Relaxed crystal structures

Bi2IBr (C2/m), relaxed in r2SCAN+rVV10:
{"group": "C2/m", "cell": {"a": 14.407, "b": 4.319, "c": 10.2, "beta": 109.97}, "sites": [["Bi", "4i", 0.1752, 0, 0.4934], ["Bi", "4i", 0.225, 0, 0.8092], ["Br", "4i", 0.1286, 0, 0.1271], ["I", "4i", 0.439, 0, 0.2489]]}

BiSbI2 (C2/m), relaxed in r2SCAN+rVV10:
{"group": "C2/m", "cell": {"a": 14.788, "b": 4.29, "c": 10.508, "beta": 106.92}, "sites": [["Sb", "4i", 0.1832, 0, 0.4937], ["Bi", "4i", 0.2039, 0, 0.7855], ["I", "4i", 0.1376, 0, 0.1169], ["I", "4i", 0.4533, 0, 0.2805]]}

Bi2TeI (R-3m), relaxed in r2SCAN+rVV10:
{"group": "R-3m", "cell": {"a": 4.416, "c": 53.737}, "sites": [["Te", "6c", 0, 0, 0.0663], ["I", "6c", 0, 0, 0.1974], ["Bi", "6c", 0, 0, 0.3179], ["Bi", "6c", 0, 0, 0.4312]]}

Pb2BiI (R-3m), relaxed in r2SCAN+rVV10:
{"group": "R-3m", "cell": {"a": 4.689, "c": 23.203}, "sites": [["Bi", "3a", 0, 0, 0], ["I", "3b", 0, 0, 0.5], ["Pb", "6c", 0, 0, 0.261]]}

Pb2BiI (I41/amd), no spin, relaxed in r2SCAN+rVV10:
{"group": "I4_1/amd", "origin": 1, "cell": {"a": 6.597, "c": 13.595}, "sites": [["Bi", "4a", 0, 0, 0], ["I", "4b", 0, 0, 0.5], ["Pb", "8e", 0, 0, 0.2272]]}

Bi2ICl (C2/m), relaxed in r2SCAN+D3:
{"group": "C2/m", "cell": {"a": 13.133, "b": 4.291, "c": 10.802, "beta": 104.84}, "sites": [["Bi", "4i", 0.1681, 0, 0.4896], ["Bi", "4i", 0.1811, 0, 0.7757], ["I", "4i", 0.1456, 0, 0.1284], ["Cl", "4i", 0.459, 0, 0.2868]]}

Bi2IBr (C2/m), relaxed in r2SCAN+D3:
{"group": "C2/m", "cell": {"a": 14.438, "b": 4.32, "c": 10.236, "beta": 110.03}, "sites": [["Bi", "4i", 0.1754, 0, 0.4933], ["Bi", "4i", 0.2246, 0, 0.8079], ["Br", "4i", 0.1293, 0, 0.1273], ["I", "4i", 0.4388, 0, 0.2495]]}
